Relaxed structures: amorphous SiO2/HfO2 with an oxide layer of 50% B and 50% Ga

Each slab has the added oxide between SiO2 below and HfO2 above. Learned potentials melted, quenched and relaxed it. DFT then relaxed only its middle, for up to 12 steps.

A slab (B4Ga4Hf24O108Si24), relaxed in r2SCAN:
164
Lattice="10.5 0 0 0 10.5 0 0 0 29" pbc="T T F"
O 4.413 2.258 5.417
O 3.94 5.146 5.467
O 2.058 3.404 5.606
O 4.41 7.723 5.722
O 5.436 10.142 5.809
O 2.868 0.084 5.878
O 1.858 6.798 5.877
O 9.622 7.086 5.925
Si 3.628 3.621 5.951
O 0.536 1.276 6.115
O 7.02 7.79 6.083
Si 4.308 0.776 6.166
Si 3.434 6.524 6.203
O 0.703 9.109 6.296
O 10.113 3.799 6.447
Si 5.616 8.594 6.372
Si 0.883 2.815 6.535
O 7.891 5.193 6.556
Si 0.564 7.515 6.553
Si 1.424 10.497 6.615
Si 8.194 6.815 6.677
Si 8.693 3.921 7.22
O 8.135 2.381 7.268
O 3.928 3.719 7.54
O 4.317 1.161 7.758
O 3.536 6.479 7.813
O 5.439 8.671 7.989
O 1.507 2.741 8.052
O 0.491 7.145 8.15
O 1.609 0.13 8.236
O 6.822 0.281 8.286
O 8.406 7.182 8.257
Si 4.563 2.6 8.495
Si 7.302 1.797 8.552
O 6.127 2.892 8.592
O 8.848 4.271 8.781
Si 1.221 1.483 9.039
Si 6.03 9.64 9.14
Si 9.74 7.282 9.196
Si 3.501 6.807 9.414
O 9.838 8.81 9.562
O 10.284 0.864 9.748
O 2.528 8.057 9.812
O 8.005 1.891 9.994
O 4.155 2.968 10.019
O 3.052 5.38 10.017
O 7.082 8.842 10.026
O 5.234 0.14 10.192
Si 9.358 4.542 10.293
O 4.849 7.19 10.313
O 1.923 1.876 10.442
O 9.595 6.17 10.376
Si 10.076 9.975 10.616
O 0.283 3.886 10.655
Si 3.828 4.282 10.915
B 7.573 2.669 11.04
O 8.184 3.886 11.269
Si 2.155 8.567 11.325
O 0.963 9.653 11.365
Si 1.357 2.987 11.503
O 5.161 4.992 11.571
Si 7.386 8.887 11.607
Si 5.684 0.721 11.665
O 8.875 9.603 11.714
O 6.555 2.124 11.792
Si 5.381 6.637 11.783
O 2.685 3.823 11.991
O 6.865 7.368 12.047
O 3.392 9.423 11.979
O 1.812 7.247 12.185
O 6.468 9.987 12.382
O 4.359 1.029 12.526
B 3.4 0.074 12.722
O 0.599 2.367 12.753
O 4.549 6.951 13.14
Ga 2.826 6.881 13.627
O 2.542 0.286 13.744
Ga 0.436 2.392 14.512
O 2.008 8.16 14.789
O 9.392 3.303 14.968
O 2.158 5.706 14.962
O 0.183 0.654 15.159
O 9.138 7.279 15.328
Hf 2.022 10.057 15.429
O 1.847 2.904 15.6
O 4.669 3.994 15.728
B 9.204 4.283 15.846
Hf 0.621 7.005 15.853
Hf 2.797 4.325 16.331
O 7.885 4.549 16.274
Hf 6.299 3.263 16.367
O 10.233 5.036 16.413
O 3.782 10.074 16.36
Si 8.222 7.761 16.567
O 0.554 8.89 16.619
O 8.083 9.4 16.593
Hf 10.103 0.14 17.005
O 6.827 7.026 17.148
O 8.648 1.671 17.43
B 4.188 9.393 17.421
O 1.458 0.775 17.488
O 5.842 1.626 17.462
O 1.649 6.166 17.57
O 9.202 7.235 17.843
O 5.487 9.425 17.908
Ga 7.476 5.468 18.107
Hf 7.203 0.036 18.169
O 6.106 4.113 18.154
O 3.453 8.5 18.168
O 3.429 3.31 18.253
Ga 0.041 5.157 18.333
O 0.615 3.438 18.667
O 8.822 4.419 18.823
O 9.148 10.181 18.765
Hf 1.979 1.954 18.995
Hf 5.192 2.534 19.192
Hf 9.19 2.473 19.242
Hf 2.07 7.457 19.221
Hf 5.63 7.734 19.251
Hf 9.371 8.351 19.511
O 0.748 8.891 19.466
O 7.213 8.994 19.582
O 3.794 1.188 19.726
O 7.188 1.519 19.697
O 7.027 6.354 19.71
O 0.23 1.308 19.838
O 0.273 6.357 19.769
O 3.893 6.593 19.797
O 2.021 2.408 21.395
O 5.522 2.406 21.392
O 9.023 2.406 21.392
O 2.021 7.659 21.402
O 5.521 7.657 21.397
O 9.026 7.656 21.4
O 2.024 5.133 21.595
O 5.522 5.132 21.593
O 9.025 5.131 21.592
O 2.024 10.381 21.592
O 5.524 10.38 21.589
O 9.028 10.379 21.592
Hf 0.275 0.996 21.879
Hf 3.774 0.996 21.877
Hf 7.276 0.994 21.877
Hf 0.274 6.247 21.886
Hf 3.773 6.247 21.885
Hf 7.275 6.245 21.883
Hf 2.023 3.659 22.98
Hf 5.523 3.657 22.978
Hf 9.024 3.657 22.979
Hf 2.024 8.912 22.985
Hf 5.525 8.91 22.981
Hf 9.026 8.909 22.983
O 3.776 2.365 23.348
O 7.274 2.365 23.346
O 0.271 2.363 23.351
O 0.274 4.804 23.408
O 3.773 4.805 23.408
O 7.274 4.805 23.406
O 0.272 7.614 23.36
O 3.779 7.616 23.357
O 7.271 7.617 23.352
O 0.276 10.056 23.408
O 3.773 10.058 23.405
O 7.276 10.057 23.404

A slab (B4Ga4Hf24O108Si24), relaxed in r2SCAN:
164
Lattice="10.5 0 0 0 10.5 0 0 0 29" pbc="T T F"
O 0.461 9.756 5.407
O 0.655 1.933 5.513
O 9.621 7.134 5.603
O 3.019 0.403 5.84
O 9.746 4.379 5.907
Si 1.363 0.512 6.017
Si 9.87 8.713 6.101
O 8.379 9.39 6.091
Si 10.28 2.947 6.497
O 5.738 10.232 6.52
Si 9.252 5.818 6.55
Si 4.124 10.233 6.897
O 8.962 2.128 7.035
O 7.651 5.815 6.956
O 4.944 6.432 7.034
O 3.642 8.702 6.958
Si 7.14 9.61 7.148
O 2.16 6.698 7.497
O 1.25 0.537 7.633
O 0.056 8.493 7.554
Si 6.43 6.566 7.748
Si 3.674 7.267 7.669
O 0.745 3.134 7.813
O 6.796 8.162 7.811
O 10.139 5.967 7.907
Si 0.728 7.141 8.149
O 7.773 0.113 8.261
O 4.055 0.388 8.391
Si 8.644 1.46 8.487
Si 0.999 1.764 8.67
O 10.067 1.295 9.292
O 6.143 5.999 9.27
O 3.961 7.389 9.264
O 7.828 2.485 9.455
O 2.263 1.976 9.593
O 1.089 7.195 9.727
Si 3.558 1.024 9.787
O 4.802 1.958 10.171
Si 5.186 6.959 10.24
O 5.618 8.416 10.832
Si 8.071 2.951 10.982
O 3.11 0.097 11.089
O 8.679 4.45 11.129
O 2.4 5.083 11.121
Si 1.52 6.5 11.133
O 4.866 5.886 11.407
O 9.1 1.939 11.733
Si 5.297 2.12 11.697
O 6.693 2.895 11.802
O 0.069 6.213 11.803
Si 3.761 4.87 12.02
O 2.357 7.497 12.045
O 5.54 0.536 12.139
O 1.181 1.474 12.123
O 4.228 3.309 12.238
Si 5.641 9.361 12.194
Si 9.649 5.024 12.302
Si 2.318 0.388 12.504
Si 10.375 2.201 12.66
O 7.158 9.029 12.662
O 0.106 3.792 12.773
O 9.752 9.429 12.981
O 4.585 8.794 13.242
O 1.61 9.605 13.183
O 3.558 5.533 13.536
O 8.788 5.571 13.564
Ga 3.33 7.55 13.567
B 0.427 9.054 13.56
O 3.241 0.979 13.687
Si 8.259 9.555 13.656
O 8.018 0.639 13.924
O 10.133 1.707 14.225
O 0.441 8.165 14.618
B 8.938 1.167 14.77
O 6.797 4.652 14.995
Si 8.377 5.022 15.024
Ga 3.42 4.507 15.095
O 8.288 8.798 15.091
Si 3.446 1.389 15.257
O 4.112 2.854 15.29
O 1.656 4.271 15.336
O 3.033 7.745 15.358
O 9.192 3.74 15.461
O 1.911 1.379 15.983
Hf 0.418 3.006 16.032
O 4.488 0.43 16.053
O 8.871 1.062 16.082
B 6.018 4.69 16.092
O 4.802 5.357 16.059
Hf 9.727 7.995 16.093
O 8.662 6.18 16.158
B 3.129 8.147 16.607
O 2.644 9.275 17.284
O 6.409 4.373 17.38
O 10.146 9.513 17.469
O 3.68 7.32 17.618
O 0.37 4.229 17.702
O 10.457 1.716 17.846
O 6.85 1.803 17.802
O 6.885 9.774 17.751
Hf 5.222 0.592 17.896
O 10.258 6.91 17.913
Hf 1.617 0.511 17.99
Hf 8.515 0.521 17.993
O 6.823 6.876 18.04
O 3.337 1.571 18.13
O 3.127 4.755 18.106
Hf 4.976 5.757 18.18
Ga 8.52 5.961 18.193
Ga 1.458 5.486 18.573
O 8.553 4.332 19.088
O 4.886 9.569 19.245
Hf 6.811 3.156 19.289
Hf 3.237 8.416 19.344
Hf 6.791 8.429 19.321
Hf 3.299 3.149 19.434
Hf 10.347 3.11 19.384
Hf 10.268 8.402 19.362
O 1.499 9.578 19.513
O 8.608 9.573 19.538
O 5.12 4.304 19.601
O 8.575 1.82 19.739
O 1.632 6.988 19.7
O 1.521 1.736 19.793
O 5.167 1.793 19.778
O 4.95 7.074 19.823
O 8.579 7.067 19.833
O 1.491 4.231 19.972
O 3.304 2.922 21.463
O 6.806 2.923 21.464
O 10.307 2.921 21.466
O 3.307 8.172 21.461
O 6.809 8.174 21.46
O 10.309 8.173 21.46
O 3.306 0.395 21.656
O 6.808 0.397 21.658
O 10.306 0.394 21.66
O 3.307 5.645 21.659
O 6.804 5.645 21.658
O 10.303 5.645 21.66
Hf 1.556 1.509 21.948
Hf 5.057 1.51 21.945
Hf 8.558 1.51 21.949
Hf 1.555 6.759 21.944
Hf 5.056 6.761 21.945
Hf 8.554 6.759 21.946
Hf 3.305 4.173 23.048
Hf 6.803 4.173 23.048
Hf 10.305 4.173 23.05
Hf 3.306 9.423 23.046
Hf 6.807 9.424 23.046
Hf 10.306 9.421 23.047
O 1.556 2.877 23.421
O 5.055 2.877 23.418
O 8.557 2.878 23.421
O 1.555 8.127 23.415
O 5.058 8.129 23.416
O 8.556 8.128 23.417
O 1.557 0.068 23.474
O 5.055 0.069 23.47
O 8.555 0.07 23.475
O 1.555 5.318 23.471
O 5.055 5.319 23.473
O 8.552 5.319 23.474

A slab (B4Ga4Hf24O108Si24), relaxed in r2SCAN:
164
Lattice="10.5 0 0 0 10.5 0 0 0 29" pbc="T T F"
O 3.448 8.718 5.327
O 0.634 7.739 5.482
O 6.03 9.548 5.457
O 8.596 8.468 5.815
O 4.009 0.845 5.923
Si 4.506 9.771 6.038
O 7.993 0.663 6.088
Si 2.166 7.961 6.053
O 9.42 3.087 6.207
Si 7.485 9.611 6.229
O 9.349 5.873 6.298
O 2.666 6.396 6.279
O 3.148 3.468 6.391
Si 9.773 7.464 6.371
O 10.472 0.589 6.473
Si 9.185 1.55 6.766
Si 3.411 1.947 6.986
Si 9.834 4.478 7.012
Si 2.521 4.906 6.987
O 0.948 4.583 7.161
O 1.863 9.152 7.167
Si 1.078 0.036 7.528
O 2.069 1.305 7.644
O 4.611 9.432 7.636
O 7.209 9.273 7.792
O 10.144 7.732 7.948
O 4.399 2.02 8.283
O 3.348 5.159 8.344
O 8.902 1.745 8.366
O 9.188 4.302 8.501
Si 5.838 8.989 8.59
O 0.243 10.16 8.868
O 5.655 7.423 8.979
Si 10.355 8.611 9.288
Si 9.176 2.965 9.414
Si 4.089 2.503 9.856
Si 3.139 5.253 9.909
O 5.782 9.785 10.008
O 8.982 8.471 10.148
O 1.615 4.819 10.168
O 1.028 7.993 10.244
O 0.005 2.784 10.342
O 7.945 3.141 10.384
O 4.058 4.04 10.389
Si 5.511 6.617 10.409
O 2.551 2.199 10.457
O 5.552 2.256 10.508
O 6.27 5.157 10.562
O 3.867 6.506 10.591
Si 1.412 3.358 10.899
Si 6.503 3.541 10.936
Si 6.053 9.283 11.538
O 5.981 7.648 11.552
Si 8.807 8.587 11.765
Si 1.119 8.156 11.873
O 7.585 9.651 11.96
O 2.387 9.081 12.219
O 10.294 9.022 12.324
O 6.668 3.258 12.513
O 1.458 3.907 12.463
O 1.09 6.648 12.537
O 4.917 9.868 12.525
O 8.557 7.198 12.579
Si 3.547 9.42 13.303
Si 1.26 5.271 13.391
O 9.222 2.751 13.676
Si 7.6 2.95 13.755
O 3.698 8.121 14.182
O 3.104 0.191 14.252
Ga 8.496 7.515 14.334
O 0.016 4.861 14.414
O 2.421 5.6 14.502
O 7.419 4.354 14.619
O 5.427 5.583 14.562
O 7.322 8.837 14.596
O 7.064 1.76 14.733
Si 10.111 3.338 14.916
B 6.19 4.695 15.164
Ga 4.249 6.777 15.182
O 0.979 2.632 15.361
B 3.48 0.556 15.503
O 9.402 7.205 15.793
O 4.717 0.217 16.052
Hf 6.435 9.478 16.139
Ga 1.993 5.22 16.248
Ga 7.253 2.605 16.33
O 9.123 3.288 16.29
O 5.898 3.954 16.326
O 5.36 7.837 16.297
O 2.691 1.226 16.423
B 1.908 2.48 16.484
O 2.872 3.625 16.517
O 3.502 6.149 16.906
O 7.978 9.121 17.48
O 0.76 5.467 17.612
O 6.553 1.63 17.685
Hf 9.383 7.659 17.706
O 1.144 2.57 17.778
O 0.386 8.92 17.842
O 3.162 9.231 17.908
Hf 4.447 4.235 17.95
O 8.697 5.643 18.026
O 5.627 9.393 18.147
Hf 4.265 0.449 18.223
Hf 9.777 3.908 18.227
O 5.683 5.869 18.198
Hf 4.483 7.63 18.219
O 3.944 2.384 18.541
O 9.147 1.933 18.604
Hf 1.635 9.178 19.296
B 9.45 0.878 19.404
O 2.987 4.463 19.361
Hf 2.122 2.473 19.517
Hf 7.194 5.698 19.481
Hf 1.546 5.881 19.527
O 2.849 7.365 19.454
O 8.16 7.547 19.526
Hf 7.061 9.201 19.532
O 2.691 0.512 19.573
Hf 7.098 2.186 19.552
O 8.238 3.914 19.647
O 5.75 3.864 19.754
O 8.282 0.327 19.913
O 0.179 0.528 19.877
O 0.47 3.996 19.928
O 5.626 0.586 19.955
O 0.323 7.452 19.953
O 5.616 7.641 19.979
O 6.786 2.248 21.603
O 1.537 2.258 21.602
O 1.539 5.747 21.596
O 6.788 5.75 21.599
O 1.539 9.25 21.601
O 6.789 9.244 21.602
O 4.261 2.248 21.795
O 9.509 2.253 21.793
O 4.263 5.748 21.793
O 9.512 5.75 21.789
O 4.263 9.247 21.793
O 9.514 9.253 21.795
Hf 0.127 0.503 22.085
Hf 5.378 0.497 22.086
Hf 0.13 4.002 22.083
Hf 5.378 3.999 22.085
Hf 0.13 7.499 22.08
Hf 5.381 7.497 22.086
Hf 2.793 2.249 23.184
Hf 8.043 2.25 23.186
Hf 2.794 5.747 23.181
Hf 8.046 5.748 23.183
Hf 2.794 9.246 23.183
Hf 8.044 9.248 23.184
O 1.5 0.505 23.555
O 3.94 0.496 23.608
O 6.75 0.499 23.555
O 9.191 0.501 23.611
O 1.501 4.005 23.558
O 3.943 3.998 23.609
O 6.753 4.002 23.555
O 9.194 4 23.608
O 1.502 7.499 23.552
O 3.943 7.497 23.609
O 6.753 7.5 23.559
O 9.194 7.498 23.605

A slab (B4Ga4Hf24O108Si24), relaxed in r2SCAN:
164
Lattice="10.5 0 0 0 10.5 0 0 0 29" pbc="T T F"
O 6.463 9.793 5.443
O 0.962 0.732 5.496
O 8.982 10.395 5.504
O 3.79 0.089 5.724
O 9.45 2.54 5.744
O 8.366 7.775 5.681
O 7.145 3.904 5.824
Si 7.912 9.303 6.022
Si 9.97 1.032 6.104
O 9.337 5.275 6.054
O 4.889 5.607 6.127
O 4.597 8.189 6.171
Si 5.062 9.721 6.281
Si 2.286 0.317 6.36
O 4.737 3.018 6.367
Si 8.681 3.822 6.391
Si 5.747 4.28 6.558
Si 9.066 6.73 6.735
Si 4.341 6.861 7.032
O 0.046 7.358 7.066
O 1.889 9.407 7.072
O 2.49 1.681 7.234
O 2.732 6.909 7.377
Si 3.699 2.698 7.556
Si 1.471 7.931 7.629
O 9.979 0.842 7.72
O 7.829 9.237 7.655
O 5.452 10.163 7.82
O 8.748 3.639 8.011
O 8.011 6.479 7.995
O 3.157 4.156 8.097
O 6.177 4.528 8.109
O 5.326 6.929 8.341
O 0.675 4.201 8.735
Si 6.609 5.971 8.716
Si 6.807 9.943 8.71
O 4.516 2.015 8.775
O 7.67 0.727 9.208
Si 9.314 0.782 9.203
O 1.253 8.162 9.222
Si 9.73 3.706 9.291
Si 2.173 4.148 9.381
O 9.734 2.191 9.927
O 6.251 9.003 9.87
O 9.802 9.902 9.925
Si 3.824 1.815 10.235
O 2.501 2.774 10.209
O 9.3 4.851 10.345
O 6.805 6.395 10.291
O 2.49 5.34 10.414
Si 0.322 8.721 10.419
O 3.207 0.348 10.579
Si 6.415 7.841 10.982
O 10.084 7.408 11.063
O 4.992 2.279 11.276
Si 9.788 5.852 11.55
O 1.311 9.544 11.456
B 2.644 9.986 11.488
O 5.074 7.612 11.838
O 7.555 8.551 11.889
Si 2.246 5.34 12.043
O 7.14 0.901 12.194
O 0.633 5.238 12.214
Si 6.178 2.212 12.419
O 2.676 6.82 12.538
O 3.415 9.426 12.458
O 6.895 3.669 12.682
O 8.629 5.74 12.653
O 3.009 4.132 12.788
Si 3.828 7.9 12.825
Si 7.663 9.922 12.763
O 1.957 1.27 13.123
O 9.217 10.072 13.091
Si 7.415 5.051 13.493
O 5.273 1.861 13.721
Hf 0.438 0.21 13.848
Hf 3.299 2.454 13.837
O 6.368 6.235 13.798
O 6.627 9.552 14.004
O 4.118 7.879 14.443
O 10.116 1.675 14.839
Ga 5.985 7.766 14.86
O 1.216 9.301 14.926
O 8.015 4.543 14.961
Ga 5.802 0.395 15.128
O 3.932 0.743 15.385
O 2.797 3.298 15.491
O 7.024 1.582 15.764
O 1.477 6.362 15.831
Hf 8.787 2.244 16.128
Hf 2.313 8.13 16.08
O 5.62 9.327 16.237
Ga 7.965 5.659 16.435
O 6.605 6.942 16.438
B 3.715 0.446 16.695
B 2.799 3.685 16.754
O 2.743 10.132 17.198
O 8.906 4.047 17.323
O 9.188 6.752 17.349
O 9.293 0.87 17.409
O 1.66 4.082 17.424
Hf 0.637 5.926 17.549
O 3.796 7.536 17.538
O 3.932 3.666 17.59
O 4.51 0.973 17.719
O 1.233 7.813 17.836
Hf 5.63 8.367 17.937
Ga 5.439 2.541 18.332
O 6.378 4.378 18.682
O 7.347 9.218 18.665
O 7.149 2 18.823
O 6.566 6.71 19.044
Hf 8.548 0.413 19.124
B 5.797 5.549 19.127
Hf 8.548 7.551 19.214
Hf 2.962 0.464 19.268
O 1.872 2.107 19.294
Hf 8.373 3.752 19.28
Hf 2.762 3.857 19.337
O 1.832 5.766 19.305
Hf 2.718 7.712 19.314
O 4.484 9.086 19.587
O 4.548 5.583 19.684
O 9.385 5.637 19.684
O 9.598 9.176 19.736
O 9.519 2.228 19.771
O 4.364 2.357 19.822
O 1.887 9.412 19.754
O 3.186 0.464 21.395
O 8.439 0.469 21.38
O 3.187 3.953 21.401
O 8.439 3.965 21.381
O 3.189 7.451 21.394
O 8.441 7.463 21.378
O 0.464 0.466 21.59
O 5.71 0.465 21.578
O 0.465 3.964 21.593
O 5.712 3.963 21.584
O 0.467 7.466 21.585
O 5.713 7.462 21.574
Hf 4.592 2.213 21.88
Hf 9.848 2.216 21.872
Hf 4.594 5.712 21.879
Hf 9.85 5.716 21.868
Hf 4.596 9.212 21.871
Hf 9.851 9.215 21.869
Hf 1.932 0.461 22.981
Hf 7.18 0.466 22.963
Hf 1.93 3.96 22.985
Hf 7.183 3.966 22.965
Hf 1.931 7.461 22.979
Hf 7.183 7.465 22.96
O 8.47 2.219 23.337
O 8.471 5.719 23.332
O 3.223 9.207 23.342
O 8.47 9.216 23.33
O 0.779 2.213 23.409
O 3.223 2.206 23.358
O 6.031 2.215 23.4
O 0.779 5.716 23.405
O 3.222 5.71 23.354
O 6.032 5.719 23.4
O 0.78 9.213 23.407
O 6.032 9.215 23.393

A slab (B4Ga4Hf24O108Si24), relaxed in r2SCAN:
164
Lattice="10.5 0 0 0 10.5 0 0 0 29" pbc="T T F"
O 3.967 4.629 5.379
O 3.258 1.998 5.614
O 1.226 3.705 5.67
O 4.621 7.228 5.712
Si 2.859 3.557 5.974
O 6.643 5.344 6.042
Si 5.016 5.669 6.126
O 9.648 1.973 6.442
O 9.304 4.615 6.422
O 6.356 9.007 6.376
O 3.869 9.921 6.431
O 8.404 7.239 6.48
Si 4.815 8.59 6.646
O 8.76 9.915 6.603
Si 10.417 3.417 6.652
Si 8.084 5.656 6.806
Si 3.644 0.997 6.861
Si 7.81 8.662 7.008
Si 8.967 0.831 7.391
O 5.014 1.647 7.449
O 2.965 3.715 7.585
O 4.716 5.544 7.704
O 7.546 1.38 7.949
O 2.458 1.23 8.003
O 0.539 3.223 8.171
O 4.599 8.04 8.175
O 8.011 5.58 8.435
O 2.336 6.853 8.359
Si 2.073 2.758 8.537
Si 6.07 1.26 8.596
Si 3.93 6.607 8.601
O 7.625 8.585 8.641
O 9.85 0.458 8.685
O 5.637 10.237 8.965
O 10.43 6.488 9.159
O 0.984 8.976 9.251
Si 1.222 7.398 9.394
Si 9.008 5.938 9.715
Si 6.5 9.107 9.749
Si 0.159 10.203 9.869
O 5.99 2.022 10.006
O 2.471 3.163 10.012
O 3.987 6.027 10.095
O 9.286 4.532 10.491
O 1.04 0.821 10.648
O 5.472 8.194 10.62
O 8.479 7.079 10.784
O 1.725 7.161 10.913
O 7.436 9.564 11.004
O 9.896 9.431 11.062
Si 3.017 6.317 11.366
Si 5.946 2.631 11.499
Si 3.044 3.497 11.475
O 4.654 3.621 11.458
Si 8.625 8.559 11.501
O 7.437 3.202 11.769
Si 9.002 3.654 11.822
O 3.818 9.849 11.915
O 2.515 4.927 12.004
Si 4.736 8.52 12.037
Si 0.954 1.506 12.13
O 10.091 2.436 12.095
O 2.333 2.359 12.377
O 3.874 7.171 12.387
O 5.554 1.763 12.822
O 9.178 4.695 13.062
O 8.785 8.321 13.097
O 1.172 0.356 13.306
O 5.635 8.591 13.399
Ga 2.958 10.273 13.461
B 8.411 5.262 14.025
B 9.338 9.099 14.092
Si 5.029 2.18 14.3
O 7.081 5.223 14.261
O 9.098 10.408 14.314
O 4.158 3.542 14.516
O 3.196 8.788 14.487
O 3.91 1.007 14.692
Si 4.72 8.309 14.742
O 10.285 8.526 14.982
O 9.07 5.899 15.142
O 6.377 2.167 15.225
O 4.768 6.724 15.18
Hf 0.16 0.377 15.547
O 1.202 2.043 15.519
O 1.833 5.868 15.483
Hf 3.707 5.157 15.631
Hf 0.203 6.759 15.934
O 5.372 9.155 15.951
Ga 2.764 1.392 16.159
B 7.069 2.525 16.335
O 8.186 3.381 16.321
Hf 7.267 5.471 16.269
O 5.609 4.451 16.483
O 1.921 10.174 16.472
O 9.831 0.717 17.281
O 6.706 7.036 17.469
O 6.637 2.112 17.586
O 9.794 5.578 17.612
O 0.492 7.856 17.628
O 3.609 2.032 17.658
O 3.442 4.786 17.658
O 3.496 7.535 17.761
Hf 5.362 8.697 17.833
Ga 9.04 3.77 18.027
Hf 2.152 9.06 18.142
Hf 5.035 3.493 18.186
O 0.299 3.165 18.295
O 7.424 4.673 18.389
O 6.664 9.858 18.572
O 3.938 9.967 18.65
B 1.279 3.685 19.096
Hf 10.334 1.108 19.169
Hf 3.442 6.168 19.245
Hf 0.016 6.634 19.209
O 1.611 0.119 19.317
Hf 7.18 1.014 19.337
Ga 3.387 1.106 19.405
O 1.466 5.036 19.359
Hf 6.863 6.296 19.38
O 8.711 2.574 19.58
O 5.12 4.995 19.562
O 8.856 0.025 19.744
O 5.218 7.532 19.726
O 5.193 2.108 19.768
O 1.961 2.692 19.786
O 8.687 7.229 19.752
O 1.805 7.627 19.779
O 3.489 1.204 21.429
O 6.986 1.206 21.427
O 10.484 1.204 21.424
O 3.489 6.454 21.427
O 6.982 6.455 21.429
O 10.487 6.453 21.424
O 3.49 3.731 21.62
O 6.983 3.732 21.621
O 10.489 3.729 21.619
O 3.489 8.981 21.62
O 6.985 8.983 21.619
O 10.487 8.981 21.619
Hf 1.739 2.615 21.907
Hf 5.237 2.614 21.911
Hf 8.736 2.615 21.909
Hf 1.737 7.867 21.906
Hf 5.237 7.864 21.91
Hf 8.736 7.867 21.908
Hf 3.489 5.201 23.011
Hf 6.986 5.2 23.013
Hf 10.488 5.201 23.008
Hf 3.489 10.45 23.011
Hf 6.988 10.452 23.011
Hf 10.488 10.454 23.008
O 1.733 1.247 23.381
O 5.241 1.245 23.387
O 8.739 1.245 23.384
O 1.74 4.053 23.434
O 5.235 4.051 23.442
O 8.736 4.051 23.435
O 1.734 6.495 23.377
O 5.237 6.494 23.385
O 8.739 6.492 23.378
O 1.74 9.305 23.432
O 5.238 9.302 23.438
O 8.736 9.303 23.434

A slab (B4Ga4Hf24O108Si24), relaxed in r2SCAN:
164
Lattice="10.5 0 0 0 10.5 0 0 0 29" pbc="T T F"
O 2.502 4.258 5.229
O 5.231 5.897 5.451
O 10.445 3.09 5.648
Si 3.899 4.96 5.879
O 7.493 2.953 6.073
O 7.966 6.501 6.108
Si 1.437 3.488 6.242
O 4.702 3.563 6.206
Si 9.06 3.06 6.588
Si 6.396 6.218 6.595
O 0.376 6.528 6.621
O 2.119 2.193 6.906
O 3.147 6.063 6.851
Si 6.14 3.351 6.955
Si 9.309 6.097 6.991
O 9.16 4.525 7.232
O 6.425 4.864 7.532
Si 1.668 5.991 7.542
O 5.918 7.503 7.451
O 9.197 1.808 7.621
O 1.319 4.409 7.602
O 5.834 2.175 8.025
O 0.097 8.949 8.239
O 5.696 10.062 8.19
O 3.481 0.656 8.271
O 9.209 6.753 8.439
Si 2.323 1.757 8.459
Si 6.169 8.598 8.611
Si 5.029 0.92 8.69
O 7.749 8.847 8.802
Si 9.262 8.296 8.896
O 0.892 1.212 8.98
O 1.892 6.64 9.021
Si 9.854 1.72 9.104
Ga 1.354 8.316 9.446
O 2.867 2.876 9.497
O 9.071 0.542 9.908
O 5.548 7.843 9.904
O 9.836 3.077 9.989
O 4.927 1.471 10.252
O 9.747 8.496 10.486
O 2.21 9.268 10.687
Si 3.656 2.346 10.829
Si 9.448 10.014 11.105
O 6.817 5.584 11.243
Si 5.843 6.906 11.213
O 2.677 1.262 11.549
Si 9.816 3.328 11.582
O 3.964 3.654 11.736
O 4.395 6.354 11.709
O 0.247 0.095 11.848
Si 1.847 10.408 11.771
O 9.754 4.963 11.974
O 5.941 10.126 12.032
O 6.789 7.92 12.094
B 6.994 9.249 12.084
O 8.258 9.792 12.131
O 8.679 2.367 12.198
O 2.025 5.449 12.318
Si 3.625 5.114 12.433
O 0.706 3.172 12.458
Si 0.677 4.774 12.874
Ga 7.322 5.318 12.952
O 2.203 9.922 13.337
Si 5.864 0.404 13.456
O 6.455 1.895 13.458
Si 7.951 2.479 13.661
O 4.286 0.53 13.797
B 3.55 9.874 13.82
O 7.961 4.035 14.005
O 3.986 5.031 14.002
O 6.307 6.178 14.131
O 3.966 8.725 14.294
O 6.827 9.928 14.348
O 0.389 5.117 14.413
O 10.449 0.171 14.862
O 8.653 1.673 14.861
O 0.427 7.681 14.885
Ga 1.116 9.33 14.999
Si 5.088 5.662 15.064
B 9.245 0.521 15.272
Si 0.312 6.25 15.582
O 7.733 7.829 15.767
Si 7.143 9.344 15.826
O 4.543 6.848 15.991
O 5.506 4.539 16.157
Ga 4.033 8.555 16.152
O 8.527 10.224 16.235
O 9.288 6.057 16.336
O 2.363 9.577 16.3
B 8.075 6.769 16.524
O 5.683 9.607 16.506
O 1.312 5.893 16.776
O 7.397 6.27 17.617
O 0.284 0.897 18.036
O 3.707 3.516 18.069
O 7.326 3.694 18.149
O 0.221 3.796 18.125
Hf 5.435 4.796 18.119
O 3.87 8.7 18.126
O 0.22 8.873 18.111
O 3.813 0.735 18.183
O 7.237 0.887 18.214
O 7.399 8.904 18.223
Hf 2.123 4.848 18.311
Hf 8.966 4.782 18.322
O 3.784 5.976 18.258
Hf 2.006 10.181 18.33
Hf 5.558 10.196 18.549
Hf 9.044 10.272 18.456
O 9.183 6.432 19.469
Hf 3.771 2.23 19.641
Hf 0.306 2.308 19.61
O 1.821 6.389 19.633
O 5.728 6.371 19.622
Hf 3.841 7.415 19.635
Hf 7.341 7.535 19.617
Hf 7.233 2.305 19.668
Hf 0.311 7.699 19.697
O 1.992 1.154 19.843
O 9.065 1.212 19.897
O 5.519 1.146 20.013
O 5.5 3.662 20.006
O 2.064 8.94 20.048
O 2.022 3.679 20.078
O 9.017 3.741 20.089
O 5.551 8.863 20.117
O 9.073 8.97 20.14
O 0.289 2.541 21.759
O 3.787 2.541 21.76
O 7.289 2.543 21.759
O 0.29 7.791 21.761
O 3.788 7.791 21.762
O 7.292 7.792 21.762
O 0.295 5.068 21.956
O 3.793 5.067 21.956
O 7.294 5.07 21.953
O 0.293 10.317 21.955
O 3.792 10.317 21.956
O 7.293 10.318 21.953
Hf 2.043 3.953 22.245
Hf 5.543 3.954 22.243
Hf 9.043 3.955 22.243
Hf 2.042 9.203 22.247
Hf 5.543 9.205 22.245
Hf 9.042 9.204 22.246
Hf 0.293 1.29 23.343
Hf 3.793 1.29 23.344
Hf 7.294 1.29 23.342
Hf 0.295 6.539 23.346
Hf 3.795 6.538 23.346
Hf 7.295 6.539 23.345
O 2.039 2.583 23.718
O 5.54 2.584 23.715
O 9.04 2.584 23.715
O 2.04 7.833 23.721
O 5.541 7.834 23.717
O 9.043 7.834 23.719
O 2.044 0.141 23.77
O 5.545 0.143 23.769
O 9.043 0.142 23.769
O 2.046 5.391 23.771
O 5.546 5.392 23.769
O 9.044 5.393 23.769
